Relaxed structures from a DFT study of interstitial H near the interface of monoclinic HfO2(001) on amorphous SiO2

They can include metastable forms and reference structures, such as a clean host or a free molecule. Learned potentials proposed many of the starting structures, and made any amorphous part.

A periodic cell (HHf100O356Si78, net moment 1 μB), relaxed in HSE06:
535
Lattice="11.5873 11.5557 0 -11.3424 11.5557 0 0 0 26.6217" pbc="T T T"
O -0.964 1.835 0.112
O 0.531 4.084 0.056
O 2.88 8.646 0.093
O -3.525 8.833 0.105
O 7.943 8.833 0.105
O -8.01 11.327 0.094
O 3.455 11.327 0.094
O -0.841 13.381 0.114
O 0.644 15.633 0.069
O 3 20.201 0.094
O 1.182 6.739 0.214
O 1.302 18.293 0.214
O -5.178 15.711 0.314
O 6.289 15.708 0.317
O -1.829 5.3 0.522
O 0.591 9.31 0.515
O -8.558 13.857 0.515
O 2.908 13.856 0.518
O -1.708 16.86 0.524
O 0.712 20.867 0.513
O -3.885 11.815 0.624
O 7.581 11.812 0.628
Hf -5.775 11.408 0.681
Hf 5.691 11.404 0.682
O -6.016 7.019 0.769
O 5.455 7.02 0.761
Hf 3.546 6.786 0.952
Hf -1.465 9.016 0.975
Hf 3.662 18.34 0.96
Hf -1.342 20.574 0.976
Hf 0.788 2.235 1.226
Hf 0.91 13.789 1.23
Hf -3.7 4.488 1.258
Hf -3.58 16.045 1.255
Hf -2.218 12.346 1.411
Hf 9.249 12.347 1.411
Hf -6.612 14.753 1.394
Hf 4.854 14.751 1.395
Hf 0.13 5.589 1.586
Hf -9.057 10.102 1.554
Hf 2.409 10.101 1.554
Hf 0.251 17.145 1.59
Hf -4.644 7.994 1.677
Hf 6.823 7.993 1.678
O 3.619 4.906 1.762
O -10.145 11.873 1.782
O 1.32 11.871 1.783
O -3.027 14.243 1.82
O 8.438 14.242 1.822
O 3.741 16.458 1.764
O -5.61 9.734 1.889
O 5.855 9.731 1.891
O -0.835 7.355 2.007
O -0.712 18.912 2.008
O -1.336 10.692 2.402
O 10.13 10.693 2.403
O -5.87 13.008 2.365
O 5.596 13.007 2.369
O 0.909 3.779 2.545
O -3.72 6.171 2.467
O -3.597 17.726 2.467
O -8.179 8.361 2.57
O 3.286 8.358 2.569
O 1.033 15.334 2.551
O -0.64 1.747 2.742
O -2.848 8.67 2.721
O 8.617 8.671 2.721
O -0.518 13.303 2.744
O 1.677 6.272 2.824
O -7.607 10.966 2.785
O 3.859 10.964 2.785
O -5.037 15.576 2.83
O 6.429 15.576 2.833
O 1.806 17.829 2.82
O -1.14 5.117 3.228
O -7.797 14.411 3.228
O 3.669 14.411 3.232
O -1.017 16.673 3.23
O 1.251 9.739 3.273
O -3.197 12.115 3.288
O 8.269 12.115 3.288
O 1.373 21.296 3.272
O -5.574 7.585 3.495
O 5.89 7.583 3.493
Hf 2.622 4.62 3.697
Hf -1.971 6.971 3.712
Hf -6.627 9.352 3.748
Hf 4.838 9.35 3.748
Hf -11.126 11.558 3.656
Hf 0.339 11.557 3.657
Hf -4.195 13.848 3.691
Hf 7.27 13.847 3.693
Hf 2.746 16.174 3.698
Hf -1.848 18.527 3.712
Hf -7.37 12.612 4.032
Hf 4.096 12.61 4.033
Hf 1.77 7.933 4.133
Hf -2.797 10.302 4.101
Hf 8.667 10.302 4.102
Hf 1.893 19.49 4.133
Hf -0.605 3.355 4.159
Hf -5.147 5.692 4.179
Hf -0.482 14.91 4.161
Hf -5.026 17.247 4.179
O -9.404 12.348 4.412
O 2.061 12.348 4.413
O -2.607 3.04 4.513
O 4.322 5.392 4.482
O -4.808 10.034 4.46
O 6.656 10.033 4.46
O -2.485 14.596 4.511
O 4.446 16.949 4.482
O -0.238 7.559 4.568
O -0.114 19.116 4.567
O -0.919 10.557 5.049
O 10.546 10.557 5.048
O -5.479 12.875 5.037
O 5.986 12.874 5.039
O 1.307 3.64 5.103
O -3.246 5.934 5.12
O 1.431 15.196 5.106
O -3.124 17.49 5.119
O -7.82 8.254 5.16
O 3.644 8.253 5.16
O -0.309 1.47 5.339
O -7.084 10.724 5.35
O 4.38 10.723 5.35
O -0.186 13.025 5.34
O 2.069 6.078 5.415
O -2.509 8.387 5.373
O -4.735 15.337 5.388
O 6.73 15.336 5.39
O 2.191 17.634 5.415
O -2.387 19.942 5.372
O 1.365 8.972 5.92
O -3.182 11.3 5.926
O 8.282 11.3 5.927
O -7.745 13.604 5.902
O 3.72 13.603 5.904
O 1.487 20.529 5.92
O -0.965 4.386 5.958
O -0.843 15.941 5.959
O -5.507 6.595 6.053
O 5.958 6.594 6.051
Hf 1.596 1.74 6.285
Hf -2.981 4.058 6.349
Hf -0.61 8.622 6.343
Hf -5.18 10.963 6.296
Hf 6.284 10.963 6.296
Hf 1.719 13.296 6.286
Hf -2.859 15.613 6.348
Hf -0.487 20.178 6.342
Hf 3.93 6.359 6.377
Hf 4.053 17.915 6.377
Hf -8.356 9.657 6.746
Hf 3.108 9.657 6.746
Hf -1.437 11.976 6.713
Hf 10.028 11.977 6.713
Hf -6.023 14.31 6.719
Hf 5.442 14.31 6.72
Hf 0.775 5.067 6.79
Hf -3.763 7.35 6.793
Hf 0.898 16.623 6.79
Hf -3.641 18.906 6.792
O -9.326 11.447 7.042
O 2.138 11.446 7.042
O 4.367 4.535 7.142
O -4.748 9.125 7.103
O 6.716 9.125 7.103
O -2.371 13.793 7.134
O 9.094 13.793 7.135
O 4.489 16.09 7.142
O -0.148 6.858 7.238
O -0.025 18.413 7.237
O -0.586 10.279 7.645
O -0.463 21.835 7.645
O 1.651 3.356 7.713
O -5.134 12.607 7.659
O 6.331 12.606 7.66
O 1.774 14.911 7.714
O -2.893 5.656 7.771
O -7.463 7.96 7.767
O 4.001 7.96 7.767
O -2.77 17.212 7.77
O 0.106 1.29 7.949
O -6.678 10.519 7.932
O 4.787 10.519 7.932
O 0.228 12.845 7.95
O 2.451 5.917 8.04
O -2.109 8.193 8.033
O -4.32 15.18 7.993
O 7.146 15.18 7.995
O 2.573 17.472 8.04
O -1.986 19.749 8.032
O 2.01 9.302 8.508
O -2.515 11.638 8.519
O 8.951 11.638 8.519
O -7.062 13.988 8.537
O 4.404 13.988 8.539
O 2.133 20.858 8.507
O -0.309 4.708 8.618
O -0.186 16.264 8.618
O -4.797 7.036 8.68
O 6.668 7.036 8.679
Hf -5.796 8.807 8.94
Hf 5.669 8.807 8.94
Hf -10.375 11.113 8.874
Hf 1.09 11.113 8.875
Hf -3.431 13.427 8.902
Hf 8.034 13.427 8.903
Hf 3.324 4.207 8.973
Hf 3.447 15.763 8.974
Hf -1.232 6.512 9.069
Hf -1.11 18.068 9.067
Hf -6.639 12.153 9.286
Hf 4.826 12.153 9.286
Hf 0.16 2.894 9.374
Hf -4.364 5.207 9.437
Hf -2.086 9.832 9.359
Hf 9.379 9.832 9.358
Hf 0.282 14.45 9.374
Hf -4.242 16.762 9.436
Hf 2.491 7.554 9.454
Hf 2.614 19.11 9.454
O -4.072 9.537 9.729
O 7.392 9.539 9.727
O -8.635 11.814 9.665
O 2.829 11.815 9.665
O -1.827 2.438 9.87
O 0.529 7.101 9.924
O -1.705 13.994 9.868
O -6.247 16.448 9.861
O 5.218 16.449 9.862
O 0.652 18.657 9.922
O -0.208 10.134 10.202
O -0.085 21.69 10.201
O 2.021 3.181 10.305
O -4.755 12.399 10.254
O 6.71 12.4 10.255
O 2.143 14.737 10.306
O -2.502 5.377 10.397
O -7.038 7.738 10.39
O 4.426 7.738 10.389
O -2.38 16.934 10.396
O 0.466 0.992 10.547
O -6.325 10.229 10.513
O 5.139 10.229 10.513
O 0.589 12.548 10.548
O -4.005 14.847 10.531
O 7.46 14.847 10.532
O 2.834 5.601 10.636
O 2.957 17.157 10.636
O -1.77 7.913 10.73
O -1.648 19.47 10.726
O 2.112 8.831 11.108
O -2.494 10.95 11.138
O 8.97 10.95 11.137
O -7.024 13.178 11.066
O 4.44 13.178 11.067
O 2.234 20.388 11.106
O -0.212 3.869 11.253
O -0.09 15.424 11.252
O -4.75 6.118 11.515
Hf -9.022 12.766 11.525
Hf 2.443 12.766 11.526
O -4.628 17.673 11.512
Hf -2.247 3.623 11.586
Hf 4.71 5.923 11.626
Hf -4.402 10.456 11.604
Hf 7.062 10.458 11.602
Hf -2.125 15.179 11.585
Hf 4.832 17.479 11.627
Hf 0.116 8.247 11.711
Hf 0.238 19.804 11.709
Hf -0.708 11.53 11.832
Hf 10.756 11.531 11.831
Hf -5.213 13.754 11.793
Hf 6.251 13.755 11.794
Hf -7.611 9.465 11.898
Hf 3.853 9.465 11.898
Hf 1.554 4.591 12.031
Hf 1.676 16.147 12.03
O -8.443 11.139 12.341
O 3.02 11.139 12.341
Hf -3.055 7.028 12.386
O -3.941 8.756 12.375
O 7.521 8.756 12.37
Hf -2.933 18.584 12.381
O -6.333 15.413 12.489
O 5.131 15.414 12.49
O 1.462 6.869 12.575
O 1.585 18.426 12.572
O -0.449 9.833 12.709
O -0.326 21.39 12.707
O 2.542 2.89 12.845
O -1.708 13.203 12.796
O 9.756 13.203 12.797
O 2.663 14.446 12.845
O -4.139 12.226 12.877
O 7.326 12.227 12.878
O -7.46 7.705 12.996
O 4.006 7.704 12.995
O -3.729 14.624 13.039
O 7.736 14.625 13.04
O -2.118 4.94 13.085
O -6.01 10.507 13.086
O 5.454 10.509 13.086
O -1.997 16.498 13.082
O -0.983 7.065 13.176
O -10.652 12.207 13.151
O 0.811 12.206 13.154
O -0.861 18.623 13.171
O 3.286 5.387 13.271
O 3.407 16.943 13.271
Si -7.346 14.663 13.541
Si 4.118 14.664 13.542
Si 2.718 6.879 13.588
O -6.563 13.156 13.597
O 4.901 13.158 13.597
Si -3.096 13.258 13.644
Si 8.369 13.259 13.645
O 0.591 16.331 13.649
Si 2.838 18.435 13.588
O 0.47 4.774 13.651
Si -0.881 5.576 13.935
Si -0.76 17.134 13.931
Si -6.312 11.61 14.233
Si 5.153 11.611 14.233
O 1.602 9.822 14.268
O 1.724 21.378 14.266
O -3.399 6.92 14.363
O -3.277 18.48 14.358
Si -10.643 11.28 14.464
Si 0.821 11.278 14.467
O 2.308 7.406 15.064
O -0.683 11.01 15.062
O 10.781 11.015 15.055
O -7.546 11.06 15.074
O 3.918 11.062 15.074
O -7.45 15.069 15.055
O 4.013 15.069 15.056
O 2.426 18.962 15.062
O -3.147 13.236 15.266
O 8.317 13.237 15.267
O -5.209 11.808 15.383
O 6.255 11.81 15.383
O -1.06 5.369 15.534
Si 1.617 8.798 15.536
O -0.939 16.932 15.529
Si 1.737 20.354 15.534
O -2.496 9.09 15.556
O 8.966 9.095 15.553
O -9.837 11.959 15.716
O 1.627 11.959 15.718
Si -3.241 7.648 15.773
Si -3.122 19.21 15.767
O 0.074 8.64 15.958
Si -1.112 9.759 16.01
O 0.192 20.201 15.956
Si -0.992 21.322 16.006
Si -4.455 12.943 16.232
Si 7.009 12.945 16.232
Si -8.571 11.126 16.301
Si 2.895 11.128 16.302
O -4.695 7.854 16.422
O 6.764 7.862 16.412
O -5.345 14.296 16.436
O 6.119 14.299 16.435
Si -6.738 15.138 16.489
Si 4.726 15.141 16.489
O -9.01 9.597 16.676
O 2.457 9.598 16.678
O 4.77 5.158 16.779
O 4.891 16.717 16.776
O -2.444 6.869 16.979
O -2.329 18.428 16.974
Si -1.216 5.83 17.071
Si -1.1 17.39 17.066
O -1.238 10.302 17.508
O 10.225 10.316 17.501
O -7.813 14.523 17.512
O 3.654 14.527 17.516
O 0.142 6.551 17.57
O -7.941 11.879 17.569
O 3.527 11.882 17.568
O 0.255 18.116 17.569
O -6.894 7.712 17.652
O 4.57 7.709 17.651
O -4.138 12.332 17.692
O 7.323 12.335 17.693
Si -5.384 8.315 17.789
Si 6.078 8.316 17.782
Si 4.192 6.152 17.925
O -5.144 9.899 17.879
O 6.316 9.902 17.875
Si 4.313 17.71 17.922
O 2.613 5.997 18.115
O 2.732 17.563 18.105
O -1.449 4.66 18.211
O -1.335 16.215 18.198
Si -8.27 13.249 18.373
Si 3.197 13.251 18.374
O 1.499 1.718 18.698
Si -4.431 11.085 18.714
Si 7.03 11.085 18.712
O 1.623 13.273 18.699
Si 1.194 6.361 18.771
Si 1.312 17.916 18.763
Si -1.402 10.579 19.074
Si 10.061 10.587 19.068
O -4.823 7.689 19.189
O 6.647 7.692 19.179
O 4.958 5.668 19.26
O 5.076 17.221 19.256
O -2.997 10.695 19.375
O 8.466 10.696 19.37
O -0.594 11.921 19.435
O 10.864 11.931 19.435
O 1.321 7.71 19.63
O 1.433 19.255 19.64
Si -0.758 4.371 19.681
O 0.65 5.171 19.718
O -7.37 13.286 19.694
O 4.096 13.287 19.696
Si -0.64 15.918 19.665
O 0.775 16.706 19.688
Si 0.383 1.466 19.848
Si 0.506 13.018 19.846
O -0.72 9.382 19.93
O -5.513 11.396 19.868
O 5.948 11.393 19.868
O -0.595 20.944 19.918
O -0.45 2.828 20
O -0.338 14.376 19.988
Si -5.341 6.429 20.055
Si 6.131 6.434 20.05
O -4.106 5.443 20.317
O -3.977 17.003 20.311
Si 0.725 8.912 20.5
O -9.643 10.114 20.453
O 1.818 10.117 20.456
Si 0.844 20.47 20.496
Si -6.524 12.345 20.685
Si 4.94 12.343 20.686
O -1.684 4.863 20.915
O -1.561 16.415 20.901
O -10.159 12.545 21.195
O 1.305 12.55 21.197
Si -3.149 5.012 21.544
O -6.017 6.819 21.484
O 5.461 6.83 21.481
O -7.663 11.541 21.548
O -5.515 13.276 21.518
O 5.954 13.27 21.518
Si -3.022 16.568 21.537
Si -9.266 11.229 21.58
Si 2.196 11.232 21.583
O 3.8 11.543 21.551
O 5.345 15.748 21.998
O -6.118 15.758 21.991
O 0.554 8.472 22.053
O 7.869 15.148 22.145
O -3.596 15.151 22.14
O 0.662 20.046 22.052
H 0.787 17.358 22.269
Si -5.096 14.561 22.374
Si 6.371 14.554 22.378
Si 5.035 5.707 22.566
Si 5.151 17.253 22.572
O -3.178 6.194 22.674
O -3.047 17.75 22.668
O -9.743 10.605 23.019
O 1.716 10.603 23.019
O 3.546 5.832 23.111
O 3.662 17.37 23.122
Si 0.75 9.328 23.409
Si 0.872 20.891 23.411
O -5.333 17.4 23.848
O -5.463 5.843 23.853
O -0.686 9.807 23.949
O -5.28 14.035 23.904
O 6.191 14.023 23.906
Si -4.069 6.612 23.979
Si -3.938 18.168 23.973
O -0.56 21.373 23.958
O -4.346 8.173 24.246
O 7.127 8.173 24.244
O -1.202 12.248 24.337
O 10.257 12.257 24.34
O -0.226 2.982 24.423
O 1.714 4.669 24.365
O -0.116 14.536 24.431
O 1.854 16.184 24.399
O -3.18 10.409 24.495
O 8.285 10.412 24.498
Si 3.22 5.174 24.563
O 1.338 8.408 24.599
O -7.808 12.991 24.592
O 3.661 12.992 24.595
Si 3.352 16.717 24.58
O 1.46 19.964 24.597
O -0.746 5.498 24.761
Si -1.653 10.759 24.802
Si 9.81 10.767 24.807
O -0.609 17.057 24.771
Si -6.531 13.989 24.903
Si 4.943 13.982 24.909
O -7.196 15.448 24.934
O 4.291 15.446 24.951
Si 0.336 4.355 25.069
Si 0.459 15.901 25.081
Si -0.367 1.611 25.214
Si -0.245 13.16 25.216
O -3.309 6.032 25.289
Si -4.187 9.413 25.293
Si 7.28 9.411 25.293
O -3.178 17.586 25.282
O 3.446 6.217 25.715
O -5.515 10.199 25.717
O 5.951 10.195 25.718
O -10.208 12.632 25.678
O 1.259 12.634 25.678
O 3.57 17.771 25.721
Si -1.776 6.212 25.773
Si -1.648 17.77 25.774
O -1.316 7.716 26.012
Si -8.572 12.654 25.983
Si 2.894 12.654 25.985
O -1.192 19.276 26.011
Si 1.382 8.218 26.196
Si 1.502 19.773 26.195
O -1.491 10.756 26.419
O 9.973 10.763 26.423
O -6.129 13.387 26.373
O 5.342 13.38 26.378
